Relaxed structures: Pt3Bi on amorphous SiO2

The learned potential PET-MAD made the oxide and the electrode by melting and quenching. DFT then relaxed the atoms toward forces of 0.1 eV/Å.

A periodic stack of oxide and electrode (Bi15O68Pt45Si34), relaxed in r2SCAN:
162
Lattice="10.5 0 0 0 10.5 0 0 0 26.3419" pbc="T T T"
Si 5.136 1.375 0.067
Si 1.992 7.593 0.151
O 6.267 7.993 0.217
O 1.523 6.043 0.292
O 3.71 2.039 0.382
Si 4.798 8.738 0.362
O 8.756 9.134 0.386
O 8.043 3.481 0.601
Si 2.505 2.843 1.089
Si 7.652 8.199 1.081
O 6.21 1.661 1.232
O 1.581 8.572 1.381
O 8.455 6.857 1.587
Si 7.552 2.392 1.772
O 1.509 1.876 1.908
O 4.441 8.91 1.919
O 8.658 1.241 2.137
O 3.135 3.926 2.129
O 7.118 8.923 2.413
Si 1.318 9.146 2.899
O 10.243 9.65 2.903
Si 5.608 9.057 2.99
Si 8.75 6.475 3.131
O 7.156 3.069 3.201
Si 9.322 0.424 3.405
Si 1.479 1.496 3.484
O 2.104 10.471 3.473
O 9.94 5.396 3.597
O 5.596 0.002 3.679
Si 3.269 3.9 3.753
O 7.365 5.987 3.822
O 1.896 7.918 3.809
O 5.334 7.829 3.971
O 10.456 1.421 4.055
O 4.759 3.498 4.192
O 9.384 7.588 4.205
O 2.292 2.675 4.268
O 2.93 5.398 4.3
O 8.159 0.038 4.503
Si 6.268 3.087 4.58
Si 2.453 6.841 4.893
Si 6.58 0.154 4.975
Si 10.075 6.307 5.017
O 6.328 1.685 5.412
Si 7.337 5.705 5.437
O 6.836 4.191 5.616
Si 5.28 7.912 5.574
O 1.034 6.475 5.688
O 3.669 7.506 5.806
O 5.995 9.396 5.915
O 8.876 5.831 6.034
O 6.285 6.754 6.122
Bi 0.831 2.026 7.827
Bi 9.134 9.033 8.187
Bi 4.244 9.209 8.716
Pt 8.601 1.214 8.751
Pt 5.761 1.476 8.847
Bi 6.798 5.718 8.992
Pt 3.21 1.128 9.239
Bi 1.509 6.102 9.167
Pt 6.843 9.792 9.487
Pt 0.569 10.401 9.461
Pt 9.903 3.535 9.561
Pt 4.141 5.475 9.806
Pt 2.173 3.482 9.908
Pt 7.269 3.26 10
Pt 5.811 7.601 10.63
Pt 4.701 3.002 10.7
Pt 8.467 8.057 10.749
Pt 3.222 7.763 10.829
Pt 0.598 8.147 10.766
Pt 8.841 0.205 11.311
Pt 0.705 1.767 11.267
Pt 8.422 5.374 11.292
Pt 0.524 4.993 11.488
Pt 2.396 10.212 11.517
Bi 6.275 0.834 12.024
Pt 8.849 2.835 12.035
Pt 5.865 5.119 12.077
Pt 3.117 4.732 12.178
Pt 4.706 9.255 12.672
Pt 9.78 7.193 12.869
Bi 2.998 2.043 12.993
Bi 6.803 7.462 13.25
Pt 3.565 6.943 13.547
Pt 6.792 3.007 13.68
Bi 1.564 8.754 13.669
Pt 0.467 2.82 13.755
Bi 9.537 0.345 13.887
Pt 1.185 5.693 13.938
Pt 9.045 4.896 13.99
Pt 4.653 4.448 14.44
Pt 4.889 1.682 15.086
Pt 5.007 9.555 15.335
Pt 7.207 0.523 15.43
Pt 8.764 2.733 15.483
Pt 8.28 7.058 15.576
Pt 5.367 6.855 15.651
Pt 2.551 2.843 15.787
Pt 6.958 4.652 15.912
Pt 2.873 0.269 16.093
Pt 0.388 4.293 16.118
Pt 2.784 5.551 16.103
Pt 2.917 8.12 16.116
Pt 0.475 1.235 16.279
Pt 0.403 7.058 16.284
Pt 9.328 9.376 16.337
Bi 4.707 3.819 17.185
Bi 6.754 8.659 17.236
Bi 8.986 5.394 17.622
Bi 8.648 1.24 17.677
Bi 1.126 9.345 17.786
O 3.09 9.817 20.172
O 3.076 2.171 20.344
O 4.383 4.657 20.367
O 7.585 0.506 20.494
O 4.742 7.415 20.5
O 9.678 9.204 20.64
O 5.548 2.367 20.911
Si 4.26 8.932 20.921
Si 2.692 0.722 20.965
O 5.36 10.14 20.994
O 1.082 0.653 21.105
Si 4.141 3.189 21.063
Si 6.244 0.976 21.303
Si 4.659 5.972 21.317
Si 8.341 9.854 21.355
Si 0.119 10.033 21.731
O 7.281 8.801 21.997
O 5.966 5.523 22.251
O 3.381 6.035 22.33
O 3.445 0.713 22.436
O 3.687 8.659 22.417
O 9.288 0.159 22.459
O 3.608 3.49 22.586
O 6.808 1.22 22.812
O 0.918 9.118 22.783
Si 3.843 9.939 23.391
Si 3.315 4.857 23.454
Si 6.673 8.717 23.523
O 5.43 9.779 23.805
Si 6.026 5.724 23.91
O 6.006 7.333 23.938
O 1.891 4.924 24.221
Si 7.157 1.731 24.303
O 8.157 3.003 24.291
O 8.057 8.867 24.333
O 4.611 5.092 24.446
Si 1.166 9.368 24.366
O 2.672 9.998 24.526
O 7.264 5.244 24.877
O 5.731 2.017 25.035
O 10.414 10.208 24.974
O 1.175 7.976 25.148
O 7.95 0.705 25.274
Si 8.854 9.883 25.302
Si 8.367 4.135 25.445
O 9.906 4.734 25.429
Si 1.043 4.837 25.627
O 3.589 7.813 26.14
O 4.921 10.278 26.221
O 1.567 3.482 26.303

A periodic stack of oxide and electrode (Bi15O68Pt45Si34), relaxed in r2SCAN:
162
Lattice="10.5 0 0 0 10.5 0 0 0 27.2963" pbc="T T T"
O 1.258 6.161 0.051
O 3.439 0.267 0.184
O 2.502 3.848 0.666
O 5.088 8.813 0.949
O 9.874 7.841 1.129
Si 6.484 8.026 1.091
Si 0.343 6.562 1.338
O 7.638 9.1 1.427
Si 4.053 9.957 1.413
O 9.986 5.202 1.591
O 1.5 1.607 1.963
O 9.845 10.38 2.003
Si 2.255 3.067 2.086
Si 9.111 8.938 2.066
O 2.797 9.155 2.055
O 4.799 0.566 2.333
O 6.336 6.893 2.276
O 9.713 2.595 2.458
Si 0.058 1.193 2.638
O 1.256 7.029 2.61
Si 10.199 4.118 2.783
O 3.631 2.821 2.887
O 1.308 4 3.018
O 3.782 6.833 2.981
Si 2.545 7.893 3.034
Si 5.268 7.231 3.446
Si 4.379 1.543 3.541
O 8.9 8.362 3.578
O 5.377 8.871 3.734
O 9.511 4.841 4.022
O 0.316 0.727 4.188
O 5.633 2.177 4.369
O 2.442 8.573 4.505
O 3.46 0.674 4.552
O 8.374 2.208 4.651
O 7.09 4.451 5.023
O 5.543 6.922 5.044
Si 6.9 2.812 5.089
Si 8.66 8.259 5.183
Si 8.608 5.059 5.327
Si 5.658 8.566 5.34
Si 3.025 9.836 5.365
O 8.671 6.671 5.641
Si 0.199 0.105 5.684
O 7.213 8.893 5.681
O 9.814 9.232 5.809
O 4.411 9.292 6.119
Si 8.862 2.411 6.239
O 1.713 10.3 6.235
O 9.278 4 6.426
O 9.963 1.283 6.587
O 7.238 2.354 6.674
Bi 6.511 8.122 9.147
Bi 6.106 2.469 9.341
Bi 0.716 2.944 9.276
Bi 0.682 6.587 9.429
Bi 9.323 10.154 9.473
Pt 8.686 2.256 10.301
Pt 8.452 6.745 10.401
Pt 6.789 0.042 10.46
Pt 7.196 4.5 10.902
Pt 10.018 4.606 10.963
Pt 2.404 1.952 11.091
Pt 2.327 4.637 11.097
Pt 4.774 8.676 11.114
Pt 4.824 5.922 11.327
Pt 2.495 7.293 11.309
Pt 10.4 8.48 11.271
Pt 2.331 9.884 11.394
Pt 4.654 3.322 11.466
Pt 0.087 0.853 11.726
Pt 4.599 0.71 12.03
Pt 6.929 1.955 12.491
Bi 6.827 7.69 12.639
Pt 8.431 10.024 12.648
Pt 9.417 2.896 12.878
Pt 0.731 6.115 12.888
Pt 8.626 5.521 13.168
Pt 6.142 4.443 13.401
Pt 3.614 8.793 13.54
Bi 2.417 3.058 13.711
Pt 9.812 8.081 13.913
Bi 1.116 10.169 14.022
Bi 3.968 6.095 14.113
Pt 6.144 10.332 14.066
Pt 3.696 0.759 14.69
Pt 8.27 1.661 14.912
Pt 5.655 2.409 15.112
Pt 1.626 7.527 15.123
Pt 0.166 2.85 15.204
Pt 7.724 4.259 15.445
Pt 10.324 5.476 15.395
Pt 7.839 6.883 15.421
Pt 5.452 8.055 15.402
Pt 8.329 9.619 15.382
Pt 2.484 3.999 16.442
Pt 1.74 1.153 16.475
Pt 3.174 9.267 16.488
Pt 5.175 4.411 16.726
Pt 9.955 7.844 16.826
Pt 5.63 0.122 16.892
Pt 3.487 6.541 16.891
Pt 9.659 1.102 17.251
Pt 7.219 2.379 17.367
Pt 9.46 3.873 17.435
Pt 7.399 8.473 17.545
Bi 4.019 2.098 17.772
Bi 0.951 5.807 17.919
Bi 7.311 5.631 17.961
Bi 0.919 9.62 18.172
Bi 4.824 8.371 18.464
Bi 7.734 0.262 18.963
O 0.022 3.175 20.125
O 2.305 2.062 20.921
O 4.774 0.867 21.121
O 5.922 5.609 21.092
Si 0.712 2.098 21.189
O 0.143 0.581 21.294
O 10.367 8.301 21.331
Si 10.023 4.126 21.391
O 8.407 4.215 21.37
Si 3.742 2.075 21.629
O 4.423 3.518 21.626
O 0.078 5.64 21.668
Si 7.36 5.347 21.875
O 8.218 6.715 21.964
Si 9.82 6.997 22.151
Si 0.028 9.716 22.162
Si 5.106 4.809 22.305
O 0.254 3.082 22.447
Si 4.721 0.215 22.636
O 3.996 9.272 22.751
O 3.661 1.408 23.134
O 1.365 9.574 23.071
O 9.16 9.728 23.069
O 6.53 4.67 23.151
O 3.979 5.499 23.21
O 6.097 0.289 23.476
O 9.982 7.387 23.75
Si 2.721 9.042 23.763
O 2.627 7.483 24.174
Si 9.032 8.621 24.282
O 7.592 7.919 24.516
O 10.247 1.549 24.567
Si 3.678 6.315 24.582
O 5.076 7.009 25.039
Si 6.201 0.422 25.106
O 3.042 9.885 25.09
O 7.674 0.992 25.507
Si 6.334 7.887 25.54
Si 9.281 0.696 25.622
O 4.912 1.28 25.609
O 9.45 9.555 25.565
O 3.034 5.306 25.691
O 5.959 9.45 25.727
O 2.201 1.756 25.776
Si 0.651 2.208 25.806
Si 3.408 0.701 25.947
O 0.766 3.825 26.017
Si 1.897 4.779 26.747
O 10.116 1.414 26.874
O 6.786 7.296 26.979

A periodic stack of oxide and electrode (Bi15O68Pt45Si34), relaxed in r2SCAN:
162
Lattice="10.5 0 0 0 10.5 0 0 0 27.6921" pbc="T T T"
Si 2.789 5.444 0.093
Si 1.502 9.642 0.442
Si 0.189 6.844 0.544
O 0.445 2.151 0.557
O 1.232 5.592 0.568
O 0.992 8.192 0.898
O 6.253 8.546 1.034
O 3.655 4.634 1.225
Si 3.802 3.004 1.363
O 9.456 6.747 1.578
O 1.555 0.104 1.74
Si 1.119 1.657 1.965
O 5.096 2.405 2.124
O 2.476 2.515 2.164
O 6.932 0.386 2.33
Si 6.626 9.263 2.415
O 7.931 8.446 3.031
Si 6.147 1.628 3.076
Si 9.074 7.256 3.061
O 0.068 1.812 3.196
O 5.175 9.169 3.17
O 7.047 2.801 3.74
O 8.553 5.941 3.845
O 0.005 7.627 3.792
O 2.958 0.26 4.289
Si 4.471 10.097 4.301
O 5.44 0.899 4.355
Si 10.251 2.302 4.732
O 10.282 3.939 4.678
O 4.347 4.824 4.986
O 1.991 5.958 5.043
Si 9.249 5.142 5.078
Si 0.776 7.064 5.124
Si 7.408 2.995 5.322
O 8.755 1.99 5.399
O 4.37 9.06 5.53
O 0.942 1.591 5.601
Si 2.454 0.982 5.704
O 7.988 4.438 5.799
O 1.476 8.372 5.76
O 3.477 2.224 5.944
O 10.089 6.258 5.927
Si 3.316 5.718 5.981
Si 4.417 3.537 6.062
O 5.973 2.978 6.156
Si 2.977 8.725 6.326
O 3.477 7.173 6.753
O 2.613 10.281 6.831
O 3.551 4.519 7.135
Bi 5.993 6.221 8.621
Bi 8.844 9.185 8.679
Bi 9.158 4.504 9.037
Bi 1.891 6.173 9.437
Bi 5.471 2.271 9.556
Pt 8.279 6.903 9.943
Pt 7.202 0.162 10.325
Pt 5.906 8.26 10.427
Pt 3.092 8.387 10.44
Pt 9.908 0.235 10.575
Pt 6.616 4.48 10.68
Pt 0.298 8.235 10.741
Pt 8.609 2.545 10.759
Pt 4.361 6.098 10.767
Pt 4.59 0.014 10.925
Pt 1.955 0.117 11.163
Pt 10.378 5.578 11.223
Pt 3.48 2.344 11.588
Bi 0.685 2.586 11.795
Pt 2.33 4.827 11.92
Pt 8.331 8.68 11.982
Pt 6.112 2.127 12.273
Pt 8.008 6.065 12.471
Pt 8.296 0.781 12.828
Pt 4.798 4.427 12.804
Pt 5.943 9.231 12.954
Pt 8.279 3.574 13.148
Pt 0.077 9.848 13.169
Bi 2.307 7.516 13.363
Bi 3.536 0.037 13.619
Pt 10.168 7.217 13.593
Pt 0.17 4.542 13.809
Bi 5.907 6.753 13.966
Pt 10.285 1.864 14.328
Pt 3.999 2.555 14.647
Pt 2.886 5.104 14.602
Pt 6.18 0.725 14.706
Pt 8.156 9.384 14.725
Pt 8.416 5.564 15.129
Bi 6.601 3.4 15.311
Pt 0.206 10.025 15.771
Pt 1.623 3.073 15.851
Pt 2.588 0.514 16.244
Pt 0.858 5.717 16.163
Pt 2.081 8.258 16.205
Pt 8.493 1.017 16.327
Pt 4.405 6.842 16.326
Pt 9.617 7.718 16.259
Pt 4.681 9.403 16.388
Pt 6.946 7.719 16.488
Pt 9.638 3.636 16.706
Pt 3.839 4.108 16.951
Pt 4.894 1.536 17.142
Pt 6.293 5.318 17.508
Bi 0.382 1.424 17.76
Pt 7.332 2.827 17.842
Bi 6.827 10.111 17.933
Bi 8.868 5.834 18.136
Bi 2.518 6.245 18.143
Bi 5.095 3.449 19.216
O 7.892 1.507 20.445
O 10.26 2.598 20.934
O 10.353 10.43 20.969
Si 9.39 1.242 21.165
O 0.387 7.659 21.277
O 0.991 4.952 21.598
O 6.026 0.19 21.807
Si 7.118 1.397 21.921
Si 0.094 9.129 21.957
Si 0.225 3.591 22.113
Si 0.969 6.461 22.245
O 8.609 1.153 22.622
O 2.439 6.973 22.733
O 9.154 8.997 22.66
O 6.395 2.505 22.895
O 4.077 9.071 22.906
O 9.45 4.098 23.011
O 1.379 9.349 22.968
O 1.106 2.656 23.123
Si 5.391 9.975 23.14
Si 2.673 8.433 23.435
O 0.018 6.379 23.569
O 6.657 9.135 23.703
Si 8.261 9.127 23.978
O 4.984 0.686 24.154
Si 9.882 5.051 24.264
Si 5.804 2.084 24.372
Si 1.064 2.785 24.745
O 8.565 7.81 24.794
O 8.707 10.373 24.899
O 0.6 4.314 25.049
O 4.896 3.216 25.076
O 2.748 8.244 25.051
O 2.501 2.348 25.297
O 8.659 5.336 25.278
O 6.974 1.776 25.435
O 0.022 1.867 25.545
Si 8.606 6.795 25.999
Si 7.826 0.567 26.058
Si 3.634 3.158 26.092
O 5.059 8.314 26.285
O 3.041 4.623 26.409
Si 3.477 8.236 26.505
O 6.975 9.874 26.693
O 10.006 6.955 26.784
O 7.316 7.114 26.905
Si 10.326 1.275 27.03
Si 6.412 8.447 27.14
O 0.466 10.29 27.079
O 8.734 1.179 27.237
O 3.271 6.928 27.428
O 2.936 9.481 27.395
O 3.92 2.439 27.523

A periodic stack of oxide and electrode (Bi15O68Pt45Si34), relaxed in r2SCAN:
162
Lattice="10.5 0 0 0 10.5 0 0 0 26.5734" pbc="T T T"
Si 7.202 4.08 0.318
O 5.933 5.082 0.272
Si 4.397 5.5 0.585
O 2.534 2.132 0.816
O 10.469 2.882 0.784
O 8.575 4.805 0.769
O 8.508 9.62 1.147
O 6.972 2.875 1.382
O 0.577 5.399 1.355
O 4.258 6.896 1.402
Si 3.244 8.156 1.413
Si 9.925 4.259 1.466
O 3.778 4.358 1.537
Si 3.375 2.868 1.975
O 1.801 7.683 1.971
O 9.643 7.456 2.092
O 4.706 1.983 2.197
Si 0.568 6.713 2.315
O 3.845 9.331 2.337
Si 8.973 8.862 2.503
Si 6.19 2.379 2.714
O 9.63 4.072 3.056
O 2.395 3.006 3.25
O 7.631 8.767 3.396
O 10.122 9.59 3.386
O 7.041 1.196 3.475
O 5.97 3.543 3.841
O 0.573 6.156 3.849
O 6.889 6.252 3.857
Si 4.12 9.501 3.908
O 0.275 1.488 3.955
O 4.545 0.504 4.347
Si 6.71 7.825 4.313
Si 1.427 2.529 4.439
Si 10.224 4.859 4.361
O 5.214 8.402 4.364
Si 10.27 0.105 4.632
O 2.711 9.371 4.703
Si 7.468 1.027 5.061
O 0.726 3.828 5.113
O 8.822 0.241 5.299
O 9.008 5.32 5.321
Si 6.201 3.401 5.448
Si 7.507 5.907 5.37
O 2.303 1.654 5.466
O 7.58 2.549 5.626
Si 2.331 0.045 5.787
O 7.343 7.485 5.815
Si 4.85 0.885 5.925
O 0.737 10.193 5.898
O 6.365 0.282 6.017
O 4.994 2.508 6.09
O 6.472 4.86 6.087
O 3.668 0.119 6.767
Bi 1.418 6.144 8.29
Pt 7.12 5.08 8.683
Bi 9.663 9.516 8.848
Bi 7.598 1.524 8.892
Pt 7.566 7.658 9.159
Pt 9.541 5.742 9.386
Pt 5.247 9.053 9.796
Pt 5.23 3.753 9.925
Pt 2.917 7.815 9.945
Pt 2.917 10.408 9.894
Pt 5.237 6.462 10.012
Pt 5.275 1.161 10.218
Pt 2.923 2.474 10.242
Pt 3.04 5.119 10.207
Pt 0.347 1.365 10.383
Pt 8.71 3.328 10.435
Pt 0.763 3.956 10.626
Pt 7.632 9.9 10.748
Pt 0.71 9.242 10.974
Pt 0.925 6.54 11.197
Pt 7.385 5.467 11.273
Pt 8.967 7.642 11.389
Pt 6.575 2.97 12.163
Pt 4.022 9.242 12.193
Pt 2.125 0.834 12.252
Pt 4.7 5.015 12.409
Pt 9.661 4.93 12.725
Bi 6.072 0.482 12.93
Bi 6.544 7.678 12.885
Pt 9.314 9.854 12.903
Bi 9.207 2.115 12.95
Bi 2.208 3.424 13.136
Bi 2.911 6.93 13.12
Pt 10.27 7.403 13.606
Pt 7.147 5.105 13.853
Pt 1.588 9.295 13.872
Pt 4.705 2.931 14.178
Pt 3.739 0.418 14.334
Pt 0.881 1.432 14.611
Pt 1.091 5.34 14.747
Pt 7.467 9.626 14.919
Pt 5.013 5.291 15.3
Pt 8.98 4.452 15.462
Pt 8.408 7.16 15.502
Pt 8.851 1.757 15.825
Pt 10.011 9.784 15.76
Pt 3.255 7.187 15.855
Pt 5.862 1.361 16.008
Pt 4.952 9.233 16.049
Pt 0.667 7.525 16.144
Pt 3.048 2.12 16.307
Pt 2.283 9.758 16.436
Pt 0.61 3.336 16.543
Bi 6.761 3.746 16.865
Bi 2.884 4.764 17.142
Bi 6.168 7.053 17.085
Bi 7.67 10.34 17.506
Bi 9.901 5.701 17.644
Bi 0.565 0.934 17.793
Bi 4.183 0.423 18.067
O 4.621 4.011 19.697
O 2.307 2.295 20.678
O 7.173 3.3 20.68
O 10.008 3.304 20.747
Si 3.402 3.565 20.758
Si 5.75 4.085 20.94
O 2.097 4.597 20.915
O 8.68 1.106 21.152
Si 1.082 3.311 21.24
O 10.093 9.198 21.213
Si 8.566 2.723 21.348
O 6.093 5.605 21.405
O 8.291 7.042 21.529
O 4.577 3.445 21.945
Si 9.414 10.478 22.041
Si 9.271 8.141 22.188
Si 7.051 6.436 22.413
O 0.956 3.09 22.836
O 8.383 3 22.926
O 8.441 9.427 22.863
O 10.406 0.675 23.111
O 6.413 7.717 23.166
O 10.141 7.37 23.313
O 1.888 5.318 23.621
O 7.575 5.43 23.556
Si 0.905 4.119 24.065
Si 8.329 4.114 24.1
O 3.021 7.583 24.127
O 4.746 9.574 24.261
O 9.868 4.501 24.415
Si 6.072 8.588 24.487
Si 0.161 0.236 24.659
O 0.821 9.266 24.655
Si 2.408 6.257 24.812
Si 0.077 7.834 24.817
Si 3.889 8.488 25.139
O 7.521 3.545 25.378
O 1.576 3.641 25.44
O 7.112 9.394 25.38
O 9.273 0.217 25.477
O 1.112 1.193 25.492
O 1.04 6.771 25.542
O 5.247 7.61 25.512
O 9.281 8.052 25.746
O 3.46 5.596 25.831
Si 8.527 9.442 26.119
Si 1.267 2.452 26.472
O 3.093 8.811 26.501

A periodic stack of oxide and electrode (Bi15O68Pt45Si34), relaxed in r2SCAN:
162
Lattice="10.5 0 0 0 10.5 0 0 0 27.0439" pbc="T T T"
O 5.627 4.985 0.282
Si 0.646 6.632 0.372
O 1.229 2.319 0.564
Si 0.323 3.687 0.668
O 4.507 8.585 0.807
O 7.072 10.332 0.826
O 0.935 5.145 0.954
O 0.808 10.22 1.052
O 0.188 7.675 1.518
Si 5.575 5.722 1.712
O 9.685 3.538 1.814
O 6.808 6.845 1.791
O 4.099 6.341 1.983
Si 0.901 9.003 2.138
Si 3.911 7.961 2.168
Si 7.469 0.192 2.329
O 9.023 0.631 2.436
O 2.422 8.527 2.413
O 6.559 1.525 2.637
O 6.197 4.937 3.032
O 8.85 5.659 3.24
Si 7.319 6.172 3.223
Si 9.554 4.192 3.299
O 7.239 9.427 3.325
O 4.782 8.39 3.431
O 0.19 9.506 3.514
Si 9.959 0.454 3.76
O 0.673 1.546 3.863
Si 5.826 1.724 4.036
O 0.543 4.183 3.989
O 4.357 2.392 4.157
O 8.618 3.26 4.193
Si 6.144 8.615 4.272
O 6.96 7.176 4.43
O 5.527 0.195 4.515
Si 0.828 2.829 4.871
O 8.961 0.724 5.026
O 6.754 2.277 5.25
Si 8.609 2.291 5.544
O 2.263 2.858 5.613
Si 3.717 2.184 5.666
O 5.61 8.799 5.871
O 10.208 2.701 6.025
O 3.663 0.581 6.119
Si 5.148 10.349 6.074
O 4.766 2.886 6.69
O 6.075 0.625 7.143
Si 6.307 2.286 7.135
O 7.992 2.561 7.071
Bi 5.836 5.64 7.981
Bi 1.021 2.934 8.559
Bi 1.342 8.207 9.017
Pt 6.17 3.239 9.339
Pt 8.91 3.125 9.426
Pt 9.906 0.633 9.457
Pt 3.639 6.525 9.466
Pt 7.319 0.895 9.728
Pt 8.032 5.626 9.743
Pt 6.121 7.697 9.718
Pt 1.245 5.389 9.759
Pt 3.412 3.563 9.887
Pt 8.347 8.989 9.973
Pt 3.639 9.232 10.017
Pt 2.132 1.001 10.235
Pt 4.701 1.164 10.288
Pt 10.015 7.109 10.819
Pt 5.615 5.331 10.961
Pt 9.892 4.496 11.444
Pt 0.363 9.664 11.426
Pt 6.136 9.727 11.463
Pt 0.044 1.955 11.667
Pt 2.869 5.403 11.808
Pt 4.542 7.548 11.966
Pt 5.559 2.967 12.072
Bi 7.865 1.21 12.438
Pt 8.672 8.569 12.571
Bi 2.764 9.645 12.824
Bi 7.531 4.986 12.904
Bi 2.698 2.824 12.965
Bi 0.693 5.719 13.491
Pt 5.072 0.81 13.557
Pt 4.743 4.98 13.668
Pt 9.283 3.146 13.884
Bi 6.085 8.547 13.945
Pt 0.471 8.413 13.995
Pt 0.645 1.037 14.055
Pt 3.018 7.091 14.063
Pt 8.186 6.932 14.63
Pt 9.019 10.095 14.723
Pt 7.186 1.428 15.181
Pt 1.128 3.55 15.339
Pt 2.928 1.344 15.479
Pt 5.002 2.921 15.507
Pt 3.438 5.19 16.01
Pt 6.194 5.312 15.976
Pt 9.143 4.868 16.09
Pt 5.118 0.093 16.185
Pt 9.556 1.876 16.335
Pt 4.803 7.666 16.311
Pt 0.985 10.026 16.315
Pt 2.116 7.588 16.473
Pt 7.262 9.046 16.458
Pt 9.955 7.7 16.584
Bi 7.222 3.135 17.302
Bi 1.046 5.353 17.48
Bi 1.464 1.958 17.657
Bi 7.604 6.743 17.799
Bi 3.357 9.534 17.852
Bi 9.204 10.138 17.938
O 8.634 4.84 20.105
O 0.493 6.212 20.441
O 0.597 3.481 20.456
Si 10.187 4.803 20.722
O 1.776 1.026 21.343
O 1.781 8.657 21.414
Si 1.224 7.098 21.648
Si 0.882 2.388 21.662
Si 8.06 5.181 21.655
O 8.946 9.209 21.71
O 9.888 1.658 21.793
O 7.964 6.792 21.795
O 2.369 6.025 22.11
O 6.722 4.465 22.175
Si 1.677 10.116 22.222
O 9.539 4.728 22.263
Si 9.369 0.181 22.351
Si 8.979 7.804 22.574
O 0.011 7.288 22.68
O 1.664 3.402 22.755
O 7.935 0.519 22.984
O 4.169 4.205 22.971
Si 2.624 4.731 23.103
O 0.261 10.195 23.054
Si 5.723 3.921 23.369
O 2.759 10.3 23.399
O 6.065 2.333 23.569
Si 7.369 1.523 24.099
O 8.528 7.777 24.118
O 8.595 2.545 24.43
O 2.385 5.475 24.556
O 1.908 8.252 24.645
O 6.047 4.661 24.752
Si 2.357 9.823 24.909
Si 2.618 6.918 25.297
O 7.14 0.645 25.425
O 4.198 7.254 25.453
O 1.31 0.331 25.648
Si 8.702 7.384 25.688
O 6.148 8.848 25.841
O 3.706 9.841 25.776
Si 8.954 2.766 25.994
O 7.634 6.218 26.062
O 10.156 3.811 26.226
Si 6.773 4.853 26.186
O 10.117 6.753 26.167
Si 4.635 8.607 26.259
O 8.599 8.865 26.37
Si 7.296 9.837 26.38
O 9.549 1.35 26.626
O 7.622 3.512 26.581
O 2.104 6.976 26.823
Si 0.605 0.906 27.016
